Relaxed crystal structures

Y2AuAl6Ge4 (R-3m), relaxed in r2SCAN:
{"group": "R-3m", "cell": {"a": 4.217, "c": 50.934}, "sites": [["Y", "6c", 0, 0, 0.4339], ["Au", "3a", 0, 0, 0], ["Al", "6c", 0, 0, 0.0504], ["Al", "6c", 0, 0, 0.1851], ["Al", "6c", 0, 0, 0.318], ["Ge", "6c", 0, 0, 0.135], ["Ge", "6c", 0, 0, 0.2663]]}

PrAlGe2 (P-3m1), relaxed in r2SCAN:
{"group": "P-3m1", "cell": {"a": 4.304, "c": 11.208}, "sites": [["Pr", "2c", 0, 0, 0.184], ["Al", "2d", "1/3", "2/3", 0.4143], ["Ge", "2d", "1/3", "2/3", 0.0116], ["Ge", "2d", "1/3", "2/3", 0.6431]]}

RbAl2Ge2 (I4/mmm), relaxed in r2SCAN:
{"group": "I4/mmm", "cell": {"a": 4.013, "c": 15.884}, "sites": [["Rb", "2a", 0, 0, 0], ["Al", "4d", 0, 0.5, 0.25], ["Ge", "4e", 0, 0, 0.355]]}

RbAl2Ge2 (P-3m1), relaxed in r2SCAN:
{"group": "P-3m1", "cell": {"a": 4.126, "c": 8.824}, "sites": [["Rb", "1a", 0, 0, 0], ["Al", "2d", "1/3", "2/3", 0.5909], ["Ge", "2d", "1/3", "2/3", 0.296]]}

Ca2Al2Ge3 (C2/m), relaxed in r2SCAN:
{"group": "C2/m", "cell": {"a": 15.985, "b": 4.103, "c": 11.863, "beta": 125.33}, "sites": [["Ca", "4i", 0.1143, 0, 0.459], ["Ca", "4i", 0.2321, 0, 0.8361], ["Al", "4i", 0.0842, 0, 0.1496], ["Al", "4i", 0.4647, 0, 0.1929], ["Ge", "4i", 0.1144, 0, 0.9616], ["Ge", "4i", 0.3416, 0, 0.6968], ["Ge", "4i", 0.4269, 0, 0.3789]]}

Ca2Al2Ge3 (C2/m), relaxed in r2SCAN:
{"group": "C2/m", "cell": {"a": 20.681, "b": 3.937, "c": 8.271, "beta": 101.7}, "sites": [["Ca", "4i", 0.4943, 0, 0.8082], ["Ca", "4i", 0.8363, 0, 0.6089], ["Al", "4i", 0.7884, 0, 0.9455], ["Al", "4i", 0.8879, 0, 0.2664], ["Ge", "4i", 0.7617, 0, 0.2425], ["Ge", "4i", 0.91, 0, -0.0276], ["Ge", "4i", 0.4321, 0, 0.4597]]}

Tb2CoAl4Ge2 (I4/mmm), relaxed in r2SCAN:
{"group": "I4/mmm", "cell": {"a": 4.117, "c": 19.455}, "sites": [["Tb", "4e", 0, 0, 0.1838], ["Co", "2a", 0, 0, 0], ["Al", "8g", 0, 0.5, 0.0653], ["Ge", "4e", 0, 0, 0.3373]]}

YNiAl4Ge2 (R-3m), relaxed in PBEsol:
{"group": "R-3m", "cell": {"a": 4.059, "c": 30.605}, "sites": [["Y", "3a", 0, 0, 0], ["Ni", "3b", 0, 0, 0.5], ["Al", "6c", 0, 0, 0.1893], ["Al", "6c", 0, 0, 0.4223], ["Ge", "6c", 0, 0, 0.2774]]}
